Relaxed point defects in Nb2Os (P42/mnm)

Each is one defect in a periodic cell, named by the atoms that it adds and removes. Nearby atoms may have rearranged, and its site needn't be the most stable one. Unless it was free, the lattice is the bulk crystal's, which may come from another functional.

One Nb vacancy (Nb39Os20), relaxed in r2SCAN:
59
Lattice="0 0 10.1578 0 -9.9434 -5.0789 9.9434 0 5.0789" pbc="T T T"
Os 0.03 -9.913 -5.015
Nb 1.805 -8.138 -1.564
Os 0.041 -9.902 -0.01
Os 7.376 -9.279 0.008
Nb 4.586 -8.672 -0.015
Nb 3.915 -6.029 -0.039
Nb 1.272 -5.357 -0.015
Os 0.664 -2.568 0.008
Nb 1.79 -8.154 1.248
Nb 6.749 -6.772 1.267
Nb 3.171 -3.195 1.267
Nb 6.227 -9.587 2.543
Nb 8.872 -8.919 2.532
Nb 9.592 -6.231 2.522
Os 4.955 -4.988 2.532
Os 7.519 -4.307 2.537
Nb 0.356 -3.717 2.543
Os 5.636 -2.425 2.537
Nb 1.024 -1.071 2.532
Nb 3.712 -0.351 2.522
Os 4.251 -7.548 2.553
Os 2.395 -5.692 2.553
Nb 6.772 -6.78 3.813
Nb 3.163 -3.172 3.813
Nb 8.139 -1.805 3.819
Nb 1.782 -8.162 4.067
Os 7.402 -9.265 5.086
Nb 4.61 -8.686 5.107
Os 9.294 -7.396 5.062
Nb 3.968 -5.975 5.07
Nb 1.257 -5.334 5.107
Nb 8.686 -4.632 5.084
Nb 6.03 -3.913 5.069
Os 0.678 -2.541 5.086
Nb 5.312 -1.257 5.084
Os 2.548 -0.65 5.062
Nb 6.784 -6.778 6.355
Nb 3.165 -3.16 6.355
Nb 8.137 -1.806 6.356
Nb 6.276 -9.591 7.617
Nb 8.933 -8.9 7.648
Os 4.274 -7.527 7.592
Nb 9.615 -6.259 7.633
Os 2.417 -5.67 7.592
Os 4.985 -4.959 7.602
Os 7.533 -4.294 7.622
Nb 0.353 -3.667 7.617
Os 5.649 -2.41 7.622
Nb 1.044 -1.01 7.648
Nb 3.684 -0.329 7.633
Nb 6.77 -6.774 8.884
Nb 3.169 -3.174 8.884
Nb 8.151 -1.792 8.908
Os 9.281 -7.393 10.189
Nb 8.66 -4.61 10.164
Nb 5.997 -3.946 10.155
Nb 5.333 -1.284 10.164
Os 2.55 -0.662 10.189
Nb 8.145 -1.798 11.432

One Os vacancy (Nb40Os19), relaxed in r2SCAN:
59
Lattice="0 0 10.1578 0 -9.9434 -5.0789 9.9434 0 5.0789" pbc="T T T"
Nb 1.796 -8.147 -1.273
Os 7.47 -9.286 0
Nb 4.634 -8.669 0
Nb 3.931 -6.013 0
Nb 1.275 -5.31 0
Os 0.658 -2.473 0
Nb 1.796 -8.147 1.273
Nb 6.769 -6.769 1.278
Nb 3.175 -3.175 1.278
Nb 8.868 -8.868 2.516
Os 4.291 -7.524 2.543
Os 2.419 -5.652 2.543
Os 4.972 -4.972 2.538
Os 7.524 -4.291 2.543
Os 5.652 -2.419 2.543
Nb 1.075 -1.075 2.516
Nb 6.235 -9.594 2.554
Nb 9.594 -6.235 2.554
Nb 0.35 -3.708 2.554
Nb 3.708 -0.35 2.554
Nb 1.768 -8.175 3.815
Nb 6.771 -6.771 3.807
Nb 3.173 -3.173 3.807
Nb 8.175 -1.768 3.815
Os 7.395 -9.281 5.079
Nb 4.6 -8.679 5.079
Os 9.281 -7.395 5.079
Nb 3.926 -6.018 5.079
Nb 1.265 -5.344 5.079
Nb 8.679 -4.6 5.079
Nb 6.018 -3.926 5.079
Os 0.663 -2.548 5.079
Nb 5.344 -1.265 5.079
Os 2.548 -0.663 5.079
Os 0 0 5.079
Nb 1.768 -8.175 6.342
Nb 8.175 -1.768 6.342
Nb 6.771 -6.771 6.35
Nb 3.173 -3.173 6.35
Nb 6.235 -9.594 7.604
Nb 8.868 -8.868 7.642
Os 4.291 -7.524 7.615
Nb 9.594 -6.235 7.604
Os 2.419 -5.652 7.615
Os 4.972 -4.972 7.619
Os 7.524 -4.291 7.615
Nb 0.35 -3.708 7.604
Os 5.652 -2.419 7.615
Nb 1.075 -1.075 7.642
Nb 3.708 -0.35 7.604
Nb 6.769 -6.769 8.879
Nb 3.175 -3.175 8.879
Nb 8.147 -1.796 8.885
Os 9.286 -7.47 10.158
Nb 8.669 -4.634 10.158
Nb 6.013 -3.931 10.158
Nb 5.31 -1.275 10.158
Os 2.473 -0.658 10.158
Nb 8.147 -1.796 11.431
